Relaxed point defects in Sn3O4 (Pbcn)

Each is one defect in a periodic cell, named by the atoms that it adds and removes. Nearby atoms may have rearranged, and its site needn't be the most stable one. Unless it was free, the lattice is the bulk crystal's, which may come from another functional.

One interstitial O atom (O65Sn48, charge -1, atomic moments summing to 0.7 μB), relaxed in r2SCAN+rVV10:
113
Lattice="9.713 -5.746 0 -9.713 -5.746 0 0 0 -16.0548" pbc="T T T"
O -6.053 -5.493 -15.66
Sn 2.373 -10.003 -14.689
Sn 4.832 -7.283 -14.671
Sn -4.97 -7.221 -14.741
Sn -2.408 -4.412 -14.666
Sn 2.473 -4.368 -14.674
Sn 7.297 -4.36 -14.661
Sn 0 -1.514 -14.689
Sn -0.05 -7.209 -14.644
O -8.714 -5.558 -13.882
O 5.82 -5.585 -13.854
O -3.387 -2.712 -13.85
O -3.367 -8.438 -13.842
O -3.845 -5.631 -13.826
O 0.968 -5.542 -13.834
O 1.475 -2.694 -13.842
O 1.352 -8.393 -13.716
O -1.297 -9.72 -12.883
O -5.982 -6.841 -12.904
O -1.117 -6.814 -12.863
O 3.74 -6.85 -12.888
O -1.293 -3.959 -12.889
O 3.536 -3.988 -12.875
O -6.177 -3.948 -12.95
O -1.1 -1.089 -12.91
Sn 0.024 -11.019 -12.061
Sn -2.437 -8.143 -12.054
Sn -4.865 -5.282 -12.081
Sn 4.867 -5.283 -12.052
Sn -2.415 -2.403 -12.06
Sn 2.433 -8.139 -12.006
Sn 0.012 -5.266 -12.024
Sn 2.443 -2.405 -12.042
O 1.31 -9.707 -11.164
O -3.716 -6.813 -11.174
O 6.01 -6.825 -11.191
O 6.144 -3.952 -11.182
O -3.581 -3.946 -11.207
O 1.287 -3.93 -11.161
O 1.148 -1.076 -11.196
O 1.163 -6.794 -11.131
O -5.822 -5.577 -10.263
O 8.761 -5.579 -10.257
O 3.412 -8.46 -10.224
O -1.465 -8.447 -10.246
O -0.963 -5.569 -10.226
O 3.907 -5.585 -10.244
O -1.477 -2.705 -10.244
O 3.4 -2.706 -10.234
Sn -4.826 -7.253 -9.428
Sn 0.01 -7.259 -9.404
Sn 4.905 -7.261 -9.425
Sn -7.296 -4.404 -9.411
Sn -2.477 -4.397 -9.447
Sn 2.418 -4.401 -9.421
Sn 7.271 -4.396 -9.438
Sn 0.025 -1.524 -9.442
Sn -7.261 -7.095 -6.656
Sn -4.885 -4.226 -6.655
Sn -0.017 -9.968 -6.625
Sn -2.392 -7.098 -6.638
Sn 2.465 -7.115 -6.621
Sn 7.317 -7.102 -6.638
Sn -0.018 -4.234 -6.644
Sn 4.84 -4.225 -6.642
O -3.902 -5.92 -5.856
O 1.483 -3.05 -5.85
O -3.371 -8.795 -5.832
O 1.471 -8.79 -5.794
O -8.754 -5.919 -5.829
O 0.975 -5.921 -5.825
O 5.816 -5.922 -5.831
O -3.388 -3.05 -5.843
O -1.143 -10.426 -4.88
O -6.123 -7.546 -4.923
O -1.277 -7.545 -4.877
O 3.567 -7.545 -4.857
O -5.993 -4.658 -4.894
O -1.129 -4.679 -4.892
O 3.726 -4.668 -4.888
O -1.29 -1.814 -4.89
Sn -2.422 -9.092 -4.016
Sn 2.443 -9.097 -3.984
Sn -4.853 -6.206 -4.035
Sn 0.019 -6.216 -4.018
Sn 4.86 -6.212 -4.018
Sn -2.442 -3.368 -4.025
Sn 2.445 -3.326 -4.032
Sn -0.004 -0.485 -4.02
O 1.105 -10.402 -3.168
O -3.553 -7.539 -3.192
O 6.168 -7.531 -3.195
O -3.703 -4.704 -3.183
O 5.987 -4.662 -3.169
O 1.139 -4.648 -3.186
O 1.318 -1.782 -3.206
O 1.311 -7.533 -3.148
O -5.831 -5.926 -2.266
O -1.472 -8.783 -2.203
O 3.365 -8.837 -2.155
O -0.945 -5.912 -2.222
O 3.9 -5.939 -2.214
O 8.729 -5.928 -2.225
O -1.449 -3.044 -2.241
O 3.422 -3.05 -2.241
Sn 0.004 -9.999 -1.398
Sn -7.287 -7.103 -1.37
Sn -2.476 -7.063 -1.429
Sn 2.415 -7.123 -1.368
Sn 7.237 -7.138 -1.409
Sn 0.044 -4.214 -1.415
Sn 4.882 -4.24 -1.386
Sn -4.862 -4.303 -1.27

Sn in place of one O atom (O63Sn49, charge +2), loosely relaxed in r2SCAN+rVV10:
112
Lattice="9.713 -5.746 0 -9.713 -5.746 0 0 0 -16.0548" pbc="T T T"
Sn 0.033 -7.252 -14.776
Sn 2.464 -4.436 -14.806
Sn 4.856 -7.291 -14.676
Sn -4.797 -7.238 -14.74
Sn -7.268 -4.367 -14.73
Sn -2.411 -4.408 -14.66
Sn 7.324 -4.411 -14.715
Sn -0.045 -1.501 -14.687
O 1.447 -2.76 -13.973
O -3.35 -8.475 -13.877
O 1.021 -5.599 -13.902
O 5.869 -5.594 -13.852
O -3.331 -2.671 -13.861
O 1.421 -8.47 -13.847
O -8.699 -5.597 -13.84
O -3.887 -5.577 -13.797
O -5.962 -6.926 -13.012
O -1.043 -6.864 -12.975
O 3.569 -4.025 -12.982
O -6.15 -3.929 -12.992
O -1.341 -9.813 -12.854
O 3.778 -6.85 -12.886
O -1.293 -3.984 -12.9
O -0.97 -1.174 -12.791
Sn 2.44 -2.495 -12.231
Sn 0.08 -11.017 -12.054
Sn -2.324 -8.158 -12.13
Sn 2.444 -8.15 -12.083
Sn 0.039 -5.293 -12.116
Sn 4.89 -5.279 -12.084
Sn -4.925 -5.307 -12.019
Sn -2.412 -2.412 -12.047
O -3.604 -6.851 -11.233
O 1.163 -6.794 -11.158
O 6.084 -6.732 -11.169
O -3.605 -3.918 -11.204
O 1.298 -3.914 -11.243
O 1.368 -1.03 -11.177
O 1.328 -9.67 -11.136
O 6.066 -3.822 -11.091
O 3.443 -8.385 -10.264
O -1.002 -5.53 -10.337
O 3.935 -5.468 -10.261
O 3.364 -2.515 -10.271
O -1.448 -8.461 -10.245
O 8.904 -5.612 -10.225
O -1.525 -2.712 -10.199
Sn -6.754 -6.035 -9.911
Sn -4.31 -7.986 -9.642
Sn -2.54 -4.433 -9.469
Sn 2.361 -4.397 -9.468
Sn 4.924 -7.172 -9.433
Sn -0.086 -7.125 -9.401
Sn 7.44 -4.496 -9.369
Sn -0.036 -1.621 -9.348
Sn 1.984 -9.294 -9.062
Sn -7.241 -7.101 -6.57
Sn -2.414 -7.074 -6.612
Sn 2.442 -7.065 -6.572
Sn 7.319 -7.098 -6.614
Sn -4.908 -4.217 -6.628
Sn -0.048 -4.207 -6.586
Sn 4.824 -4.233 -6.615
Sn -0.067 -9.946 -6.549
O -3.385 -8.789 -5.834
O 1.436 -8.76 -5.775
O -8.769 -5.909 -5.815
O -3.931 -5.914 -5.829
O 0.948 -5.897 -5.79
O 5.822 -5.918 -5.82
O -3.388 -3.046 -5.84
O 1.464 -3.04 -5.79
O -1.284 -7.551 -4.886
O 3.57 -7.545 -4.867
O -6.015 -4.671 -4.877
O -1.16 -4.68 -4.856
O 3.705 -4.681 -4.88
O -1.284 -1.808 -4.878
O -1.163 -10.427 -4.846
O -6.142 -7.551 -4.833
Sn -2.447 -9.075 -4.006
Sn 2.425 -9.09 -3.99
Sn -4.864 -6.202 -3.996
Sn -0.01 -6.22 -3.987
Sn 4.857 -6.211 -4.005
Sn 2.428 -3.353 -3.984
Sn -2.443 -3.34 -4.01
Sn -0.001 -0.484 -3.992
O 1.122 -10.41 -3.155
O -3.551 -7.513 -3.158
O 6.161 -7.522 -3.168
O -3.745 -4.646 -3.157
O 5.97 -4.645 -3.164
O 1.3 -7.53 -3.139
O 1.123 -4.664 -3.14
O 1.299 -1.793 -3.139
O -1.466 -8.78 -2.219
O 3.402 -8.778 -2.206
O -5.83 -5.902 -2.201
O -0.972 -5.902 -2.197
O 3.897 -5.906 -2.205
O 8.743 -5.914 -2.201
O -1.471 -3.034 -2.214
O 3.395 -3.043 -2.191
Sn 0.018 -9.966 -1.397
Sn -7.304 -7.098 -1.375
Sn -2.447 -7.1 -1.384
Sn 2.417 -7.096 -1.388
Sn 7.251 -7.1 -1.391
Sn -4.836 -4.225 -1.377
Sn 0.012 -4.211 -1.388
Sn 4.891 -4.222 -1.386

Sn in place of one O atom (O63Sn49, charge +4), loosely relaxed in r2SCAN+rVV10:
112
Lattice="9.713 -5.746 0 -9.713 -5.746 0 0 0 -16.0548" pbc="T T T"
Sn -4.845 -7.306 -14.693
Sn 0.048 -7.22 -14.73
Sn 4.846 -7.23 -14.679
Sn -7.24 -4.395 -14.663
Sn 2.49 -4.351 -14.687
Sn 7.33 -4.413 -14.682
Sn -2.381 -4.311 -14.725
Sn -0.005 -1.52 -14.666
O 1.494 -8.436 -13.86
O -3.825 -5.591 -13.939
O 1.006 -5.538 -13.864
O -3.355 -8.462 -13.845
O -8.736 -5.565 -13.843
O 5.854 -5.569 -13.807
O -3.441 -2.715 -13.799
O 1.503 -2.677 -13.839
O -1.032 -6.846 -12.913
O 3.767 -6.829 -12.876
O -1.364 -3.98 -12.877
O 3.572 -3.944 -12.856
O -1.362 -9.801 -12.823
O -5.904 -6.825 -12.823
O -6.202 -4.019 -12.79
O -1.056 -1.141 -12.836
Sn -4.733 -5.266 -12.173
Sn -2.331 -8.141 -12.109
Sn 2.427 -8.101 -12.073
Sn 0.02 -5.229 -12.092
Sn 0.042 -11.051 -12.045
Sn 4.872 -5.266 -12.033
Sn -2.442 -2.39 -12.034
Sn 2.452 -2.395 -12.042
O 1.151 -9.546 -11.187
O -3.661 -6.802 -11.201
O 1.178 -6.719 -11.152
O 1.245 -3.873 -11.166
O 6.047 -6.754 -11.138
O -3.659 -3.933 -11.104
O 1.263 -1.005 -11.139
O 6.049 -3.795 -11.048
O -0.994 -5.533 -10.277
O -1.479 -8.424 -10.228
O 3.296 -8.374 -10.198
O 8.884 -5.588 -10.175
O 3.935 -5.531 -10.215
O -1.498 -2.7 -10.219
O 3.349 -2.656 -10.141
Sn -4.377 -8.037 -9.664
Sn -0.048 -7.152 -9.47
Sn 0.09 -1.623 -9.452
Sn 4.882 -7.242 -9.411
Sn 2.337 -4.478 -9.449
Sn -2.464 -4.377 -9.385
Sn 1.809 -9.459 -9.257
Sn 7.464 -4.457 -9.296
Sn -6.132 -5.903 -8.758
Sn -2.384 -7.164 -6.674
Sn 7.313 -7.074 -6.678
Sn -0.047 -4.231 -6.664
Sn -0.102 -9.892 -6.571
Sn 2.469 -7.064 -6.609
Sn -4.822 -4.283 -6.612
Sn 4.81 -4.238 -6.646
Sn -7.323 -7.049 -6.47
O -3.388 -8.81 -5.859
O -3.864 -5.966 -5.869
O -8.831 -5.892 -5.858
O 5.8 -5.926 -5.867
O -3.4 -3.049 -5.902
O 1.506 -3.04 -5.895
O 1.465 -8.786 -5.85
O 0.952 -5.904 -5.848
O -1.264 -7.59 -4.955
O -6.039 -4.742 -4.976
O -1.188 -10.44 -4.895
O -6.1 -7.581 -4.934
O 3.594 -7.591 -4.916
O -1.164 -4.694 -4.931
O 3.686 -4.716 -4.933
O -1.289 -1.821 -4.945
Sn -2.42 -3.346 -4.053
Sn -2.452 -9.092 -4.022
Sn 2.424 -9.111 -4.043
Sn -4.832 -6.228 -4.032
Sn -0.017 -6.23 -4.044
Sn 4.86 -6.236 -4.039
Sn 2.433 -3.394 -4.032
Sn -0.049 -0.489 -4.012
O 1.33 -1.783 -3.263
O 1.107 -10.422 -3.218
O -3.532 -7.522 -3.19
O 1.301 -7.539 -3.213
O 6.177 -7.537 -3.209
O 1.106 -4.669 -3.206
O 5.956 -4.659 -3.205
O -3.762 -4.635 -3.246
O 3.388 -8.801 -2.259
O -5.821 -5.913 -2.265
O -0.981 -5.916 -2.252
O 3.882 -5.921 -2.257
O -1.443 -3.041 -2.268
O 3.403 -3.043 -2.262
O -1.459 -8.791 -2.246
O 8.738 -5.92 -2.219
Sn -7.315 -7.101 -1.459
Sn 0.038 -9.968 -1.429
Sn -2.433 -7.115 -1.401
Sn 2.395 -7.109 -1.441
Sn 7.257 -7.133 -1.416
Sn -4.83 -4.221 -1.443
Sn 0.023 -4.236 -1.427
Sn 4.875 -4.245 -1.423

Sn in place of one O atom (O63Sn49, charge -2), loosely relaxed in r2SCAN+rVV10:
112
Lattice="9.713 -5.746 0 -9.713 -5.746 0 0 0 -16.0548" pbc="T T T"
Sn -0.023 -7.289 -14.796
Sn -7.234 -4.419 -14.765
Sn 7.292 -4.444 -14.755
Sn 0.017 -1.621 -14.764
Sn 4.835 -7.368 -14.71
Sn -2.452 -4.491 -14.674
Sn 2.498 -4.478 -14.725
Sn -4.86 -7.254 -14.649
O 1.448 -8.48 -13.987
O -8.723 -5.645 -13.99
O -3.374 -8.508 -13.921
O 0.993 -5.653 -13.935
O 5.826 -5.65 -13.942
O 1.513 -2.787 -13.946
O -3.34 -2.738 -13.926
O -3.904 -5.617 -13.743
O -6.105 -3.904 -13.076
O -1.256 -9.763 -13.039
O -6.016 -6.892 -12.955
O -1.125 -6.887 -13.036
O 3.702 -6.832 -12.999
O -1.206 -3.971 -13.043
O 3.615 -4.027 -12.986
O -1.117 -1.122 -13.033
Sn 0.034 -11.101 -12.184
Sn 2.406 -8.169 -12.173
Sn -2.359 -8.237 -12.121
Sn -0.013 -5.354 -12.139
Sn 4.897 -5.357 -12.112
Sn -2.349 -2.456 -12.115
Sn 2.466 -2.508 -12.118
Sn -4.94 -5.306 -11.906
O 1.311 -9.754 -11.409
O 6.001 -6.923 -11.291
O 1.312 -4.058 -11.308
O 6.26 -4.103 -11.302
O -3.401 -3.975 -11.265
O 1.158 -1.181 -11.339
O -3.707 -7.047 -11.227
O 1.104 -6.872 -11.238
O -1.051 -5.614 -10.4
O -1.364 -8.542 -10.325
O 3.283 -8.385 -10.343
O 3.964 -5.634 -10.293
O 8.881 -5.585 -10.337
O 3.399 -2.893 -10.327
O -1.344 -2.672 -10.323
Sn -4.526 -7.907 -9.471
Sn 4.896 -7.392 -9.529
Sn 2.369 -4.544 -9.538
Sn 7.319 -4.473 -9.459
Sn 0.158 -1.512 -9.511
Sn 1.827 -9.697 -9.369
Sn -0.048 -7.214 -9.4
Sn -2.391 -4.344 -9.437
Sn -5.577 -5.428 -9.158
Sn 2.473 -7.127 -6.592
Sn 7.367 -7.059 -6.588
Sn -7.293 -7.047 -6.561
Sn -2.553 -6.982 -6.644
Sn 4.808 -4.251 -6.603
Sn 0.018 -4.221 -6.623
Sn -0.116 -9.872 -6.539
Sn -5.023 -3.936 -6.499
O -3.462 -8.731 -5.794
O 0.999 -5.893 -5.76
O 5.835 -5.9 -5.755
O -8.802 -5.839 -5.764
O -4.002 -5.771 -5.781
O -3.303 -3 -5.77
O 1.41 -8.728 -5.712
O 1.455 -3.008 -5.736
O -1.349 -7.466 -4.885
O -1.17 -10.346 -4.767
O -6.173 -7.488 -4.786
O 3.531 -7.473 -4.754
O -1.112 -4.617 -4.837
O 3.735 -4.617 -4.799
O -1.281 -1.727 -4.784
O -6.087 -4.624 -4.736
Sn -2.478 -9.003 -3.996
Sn -0.02 -6.181 -3.998
Sn -4.89 -6.136 -3.973
Sn -2.401 -3.302 -3.964
Sn 2.42 -3.302 -3.954
Sn 2.375 -9.024 -3.914
Sn 4.868 -6.165 -3.949
Sn -0.004 -0.405 -3.941
O 1.102 -10.359 -3.057
O -3.589 -7.465 -3.125
O 1.248 -7.488 -3.065
O 6.158 -7.496 -3.099
O -3.738 -4.596 -3.111
O 1.132 -4.64 -3.101
O 5.981 -4.601 -3.104
O 1.293 -1.737 -3.091
O -1.494 -8.727 -2.196
O -1.003 -5.865 -2.204
O -1.453 -3.012 -2.156
O 3.368 -8.734 -2.127
O -5.813 -5.873 -2.135
O 3.909 -5.872 -2.137
O 8.735 -5.879 -2.133
O 3.379 -3.011 -2.147
Sn -2.474 -7.053 -1.359
Sn -0.041 -9.912 -1.322
Sn -7.303 -7.061 -1.331
Sn 7.262 -7.086 -1.328
Sn 2.406 -7.036 -1.322
Sn -4.84 -4.177 -1.335
Sn 0.015 -4.226 -1.345
Sn 4.884 -4.172 -1.336

Sn in place of one O atom (O63Sn49, charge +3, atomic moments summing to 0.7 μB), loosely relaxed in r2SCAN+rVV10:
112
Lattice="9.713 -5.746 0 -9.713 -5.746 0 0 0 -16.0548" pbc="T T T"
Sn 0.044 -7.257 -14.763
Sn 2.461 -4.415 -14.788
Sn -4.821 -7.28 -14.715
Sn 4.856 -7.271 -14.684
Sn -7.254 -4.394 -14.68
Sn -2.411 -4.381 -14.684
Sn 7.333 -4.424 -14.703
Sn -0.044 -1.496 -14.653
O -3.35 -8.484 -13.871
O 1.007 -5.582 -13.894
O 1.462 -2.734 -13.938
O 1.453 -8.469 -13.84
O -8.696 -5.605 -13.791
O -3.881 -5.589 -13.84
O 5.869 -5.598 -13.837
O -3.381 -2.696 -13.826
O -1.045 -6.873 -12.958
O 3.566 -4.009 -12.954
O -5.939 -6.909 -12.909
O 3.775 -6.86 -12.884
O -6.196 -4.009 -12.866
O -1.335 -3.993 -12.883
O -1.343 -9.829 -12.836
O -0.966 -1.192 -12.748
Sn 2.427 -2.49 -12.18
Sn -2.329 -8.172 -12.126
Sn 2.434 -8.139 -12.065
Sn -4.848 -5.322 -12.056
Sn 0.017 -5.284 -12.112
Sn 4.882 -5.282 -12.072
Sn 0.076 -11.026 -12.009
Sn -2.436 -2.417 -12.029
O -3.619 -6.842 -11.226
O 1.163 -6.765 -11.158
O 6.067 -6.743 -11.153
O -3.64 -3.944 -11.156
O 1.267 -3.909 -11.225
O 1.25 -9.607 -11.108
O 6.055 -3.819 -11.084
O 1.384 -1.02 -11.093
O -1.005 -5.541 -10.31
O 3.93 -5.479 -10.25
O -1.483 -8.454 -10.233
O 3.402 -8.353 -10.233
O 8.89 -5.625 -10.186
O -1.561 -2.731 -10.179
O 3.346 -2.58 -10.212
Sn -6.741 -6.167 -9.73
Sn -4.304 -7.999 -9.622
Sn 2.323 -4.463 -9.463
Sn -0.082 -7.153 -9.436
Sn 4.914 -7.172 -9.406
Sn -2.542 -4.454 -9.42
Sn 7.426 -4.5 -9.348
Sn -0.084 -1.646 -9.308
Sn 1.956 -9.313 -9.091
Sn -4.893 -4.202 -6.653
Sn -0.074 -9.916 -6.56
Sn -7.255 -7.066 -6.587
Sn -2.394 -7.076 -6.63
Sn 2.458 -7.061 -6.581
Sn 7.325 -7.083 -6.627
Sn -0.046 -4.203 -6.612
Sn 4.832 -4.22 -6.629
O -3.372 -8.78 -5.852
O -3.91 -5.907 -5.866
O -3.376 -3.034 -5.862
O 1.488 -3.023 -5.852
O 1.449 -8.756 -5.795
O -8.77 -5.894 -5.846
O 0.957 -5.888 -5.819
O 5.829 -5.906 -5.836
O -1.159 -10.421 -4.863
O -1.268 -7.551 -4.909
O -6.125 -7.541 -4.903
O 3.585 -7.544 -4.884
O -6.013 -4.674 -4.913
O -1.152 -4.677 -4.882
O 3.711 -4.679 -4.905
O -1.27 -1.801 -4.903
Sn -2.441 -9.068 -4.018
Sn 2.436 -9.087 -4.009
Sn -4.849 -6.193 -4.032
Sn 0.001 -6.214 -4.009
Sn 4.868 -6.207 -4.02
Sn -2.428 -3.333 -4.031
Sn 2.438 -3.346 -4.026
Sn -0.001 -0.472 -4.008
O 1.126 -10.403 -3.177
O -3.543 -7.501 -3.184
O 1.311 -7.523 -3.163
O 6.174 -7.516 -3.185
O -3.738 -4.636 -3.187
O 1.128 -4.648 -3.177
O 5.976 -4.639 -3.181
O 1.32 -1.778 -3.192
O -1.464 -8.772 -2.228
O 3.406 -8.776 -2.222
O -5.819 -5.898 -2.237
O -0.962 -5.898 -2.217
O 3.901 -5.901 -2.224
O 8.756 -5.908 -2.212
O -1.455 -3.026 -2.237
O 3.411 -3.029 -2.239
Sn 0.029 -9.956 -1.413
Sn -7.298 -7.092 -1.419
Sn -2.445 -7.087 -1.405
Sn 2.421 -7.091 -1.406
Sn 7.262 -7.097 -1.409
Sn -4.826 -4.222 -1.408
Sn 0.028 -4.205 -1.416
Sn 4.891 -4.214 -1.41

Sn in place of one O atom (O63Sn49, charge +1, atomic moments summing to 0.7 μB), loosely relaxed in r2SCAN+rVV10:
112
Lattice="9.713 -5.746 0 -9.713 -5.746 0 0 0 -16.0548" pbc="T T T"
Sn 0.018 -7.239 -14.785
Sn 2.48 -4.427 -14.786
Sn 4.863 -7.292 -14.688
Sn -4.8 -7.235 -14.712
Sn -7.257 -4.363 -14.747
Sn -2.426 -4.417 -14.665
Sn 7.334 -4.399 -14.71
Sn -0.017 -1.511 -14.683
O 1.465 -2.757 -13.951
O -3.341 -8.469 -13.873
O 1.432 -8.448 -13.902
O 1.023 -5.597 -13.912
O 5.879 -5.595 -13.872
O -3.316 -2.663 -13.879
O -8.677 -5.599 -13.848
O -3.896 -5.568 -13.778
O -5.974 -6.913 -13.014
O -1.047 -6.867 -12.983
O 3.581 -4.018 -12.988
O -6.133 -3.883 -13.039
O -1.317 -9.811 -12.88
O 3.774 -6.818 -12.924
O -1.279 -3.978 -12.938
O -0.938 -1.179 -12.795
Sn 2.458 -2.485 -12.193
Sn 0.102 -11.021 -12.059
Sn -2.319 -8.169 -12.108
Sn 2.439 -8.116 -12.126
Sn 0.034 -5.291 -12.127
Sn 4.911 -5.27 -12.092
Sn -2.387 -2.415 -12.063
Sn -4.952 -5.282 -11.996
O 1.281 -3.913 -11.254
O 1.278 -9.6 -11.224
O -3.608 -6.874 -11.221
O 1.174 -6.767 -11.166
O 6.087 -6.76 -11.205
O -3.572 -3.904 -11.21
O 6.115 -3.868 -11.13
O 1.429 -1.007 -11.115
O -1.025 -5.528 -10.374
O -1.396 -8.474 -10.256
O 3.428 -8.387 -10.314
O 3.95 -5.52 -10.282
O 3.404 -2.674 -10.317
O 8.92 -5.593 -10.236
O -1.469 -2.695 -10.228
Sn -6.544 -6.027 -9.763
Sn -4.347 -7.906 -9.57
Sn 4.931 -7.223 -9.474
Sn -2.504 -4.397 -9.474
Sn 2.382 -4.429 -9.501
Sn -0.085 -7.095 -9.39
Sn 7.405 -4.476 -9.403
Sn 0.034 -1.591 -9.392
Sn 1.925 -9.357 -9.2
Sn -2.44 -7.081 -6.609
Sn 2.435 -7.086 -6.588
Sn 7.306 -7.111 -6.619
Sn -4.924 -4.231 -6.619
Sn -0.045 -4.227 -6.595
Sn 4.814 -4.249 -6.613
Sn -0.08 -9.951 -6.548
Sn -7.268 -7.105 -6.547
O -3.408 -8.793 -5.818
O 1.431 -8.77 -5.775
O -8.791 -5.91 -5.79
O -3.944 -5.917 -5.805
O 0.948 -5.908 -5.783
O 5.814 -5.927 -5.805
O -3.407 -3.054 -5.827
O 1.444 -3.05 -5.767
O -1.302 -7.548 -4.876
O 3.553 -7.543 -4.855
O -6.027 -4.67 -4.857
O -1.163 -4.676 -4.852
O 3.705 -4.673 -4.861
O -1.308 -1.8 -4.861
O -1.17 -10.418 -4.826
O -6.161 -7.548 -4.804
Sn -2.46 -9.074 -3.997
Sn 2.41 -9.087 -3.985
Sn -4.878 -6.202 -3.981
Sn -0.021 -6.219 -3.989
Sn 4.846 -6.214 -3.997
Sn 2.417 -3.355 -3.971
Sn -2.453 -3.342 -4.006
Sn -0.019 -0.482 -3.977
O 6.145 -7.527 -3.153
O 5.965 -4.651 -3.151
O 1.114 -10.41 -3.14
O -3.567 -7.516 -3.144
O 1.282 -7.533 -3.131
O 1.117 -4.672 -3.127
O -3.752 -4.648 -3.144
O 1.281 -1.796 -3.121
O -1.477 -8.777 -2.209
O 3.389 -8.775 -2.2
O -5.839 -5.901 -2.183
O -0.987 -5.901 -2.198
O 3.886 -5.906 -2.196
O 8.734 -5.911 -2.183
O -1.48 -3.035 -2.209
O 3.384 -3.045 -2.176
Sn 0.007 -9.959 -1.385
Sn -7.314 -7.099 -1.364
Sn -2.457 -7.098 -1.374
Sn 2.404 -7.093 -1.381
Sn 7.243 -7.103 -1.381
Sn -4.847 -4.218 -1.368
Sn -0.001 -4.215 -1.38
Sn 4.884 -4.223 -1.374

Sn in place of one O atom (O63Sn49, charge -1, atomic moments summing to 0.6 μB), loosely relaxed in r2SCAN+rVV10:
112
Lattice="9.713 -5.746 0 -9.713 -5.746 0 0 0 -16.0548" pbc="T T T"
Sn -0.007 -7.285 -14.796
Sn -7.232 -4.42 -14.766
Sn 7.31 -4.447 -14.757
Sn 0.012 -1.618 -14.755
Sn 4.846 -7.36 -14.718
Sn -4.845 -7.265 -14.66
Sn -2.441 -4.493 -14.669
Sn 2.5 -4.464 -14.734
O 1.455 -8.482 -13.977
O -8.712 -5.649 -13.98
O -3.356 -8.512 -13.919
O 1.009 -5.647 -13.93
O 5.843 -5.649 -13.941
O 1.5 -2.792 -13.932
O -3.339 -2.74 -13.92
O -3.898 -5.623 -13.753
O -6.105 -3.909 -13.069
O -1.249 -9.775 -13.023
O -6.01 -6.897 -12.968
O -1.1 -6.883 -13.027
O 3.722 -6.831 -12.994
O -1.22 -3.982 -13.012
O 3.619 -4.019 -12.986
O -1.1 -1.131 -13.005
Sn 0.055 -11.101 -12.176
Sn 2.423 -8.163 -12.174
Sn -2.334 -8.232 -12.13
Sn 0.014 -5.345 -12.136
Sn 4.907 -5.342 -12.123
Sn -2.364 -2.453 -12.113
Sn 2.471 -2.503 -12.121
Sn -4.946 -5.313 -11.936
O 1.319 -9.74 -11.383
O 6.013 -6.896 -11.276
O 6.25 -4.073 -11.285
O -3.445 -3.965 -11.253
O 1.324 -4.041 -11.282
O 1.181 -1.168 -11.315
O -3.683 -7.034 -11.231
O 1.119 -6.869 -11.232
O -1.031 -5.598 -10.393
O -1.36 -8.534 -10.319
O 3.315 -8.371 -10.333
O 3.967 -5.594 -10.3
O 8.902 -5.59 -10.327
O 3.418 -2.832 -10.315
O -1.369 -2.682 -10.314
Sn -4.438 -7.976 -9.504
Sn 4.899 -7.323 -9.513
Sn 2.397 -4.495 -9.512
Sn 7.355 -4.495 -9.467
Sn -2.405 -4.355 -9.468
Sn 0.148 -1.541 -9.515
Sn 1.824 -9.604 -9.358
Sn -0.045 -7.197 -9.406
Sn -5.709 -5.508 -9.194
Sn -7.306 -7.061 -6.558
Sn 2.439 -7.089 -6.592
Sn 7.345 -7.061 -6.581
Sn -2.521 -7 -6.615
Sn -0.021 -4.212 -6.61
Sn 4.806 -4.234 -6.591
Sn -0.113 -9.889 -6.543
Sn -4.982 -4.034 -6.499
O -3.45 -8.734 -5.785
O -8.806 -5.85 -5.765
O 0.97 -5.88 -5.758
O 5.823 -5.895 -5.76
O -3.988 -5.805 -5.767
O -3.349 -2.994 -5.759
O 1.413 -8.731 -5.739
O 1.435 -3.015 -5.744
O -1.341 -7.478 -4.866
O -1.176 -10.358 -4.779
O -6.18 -7.499 -4.795
O 3.543 -7.497 -4.804
O -6.075 -4.628 -4.763
O -1.143 -4.621 -4.835
O 3.711 -4.631 -4.812
O -1.296 -1.739 -4.789
Sn -2.475 -9.016 -3.984
Sn -4.897 -6.156 -3.96
Sn -0.032 -6.175 -3.983
Sn 4.853 -6.176 -3.959
Sn -2.424 -3.301 -3.956
Sn 2.407 -3.309 -3.957
Sn 2.376 -9.026 -3.939
Sn -0.014 -0.414 -3.943
O 1.097 -10.356 -3.083
O -3.59 -7.476 -3.117
O 1.26 -7.48 -3.091
O 6.146 -7.494 -3.097
O -3.754 -4.603 -3.115
O 1.112 -4.631 -3.104
O 5.969 -4.608 -3.116
O 1.286 -1.741 -3.097
O -1.49 -8.731 -2.191
O 3.368 -8.733 -2.154
O -1.007 -5.864 -2.192
O 3.892 -5.871 -2.155
O -1.468 -3.009 -2.154
O 3.378 -3.01 -2.159
O -5.833 -5.871 -2.142
O 8.732 -5.877 -2.138
Sn -0.026 -9.915 -1.332
Sn -7.312 -7.07 -1.333
Sn -2.473 -7.059 -1.348
Sn 7.254 -7.077 -1.328
Sn 2.401 -7.044 -1.336
Sn -4.852 -4.176 -1.339
Sn 0.004 -4.214 -1.34
Sn 4.878 -4.179 -1.344
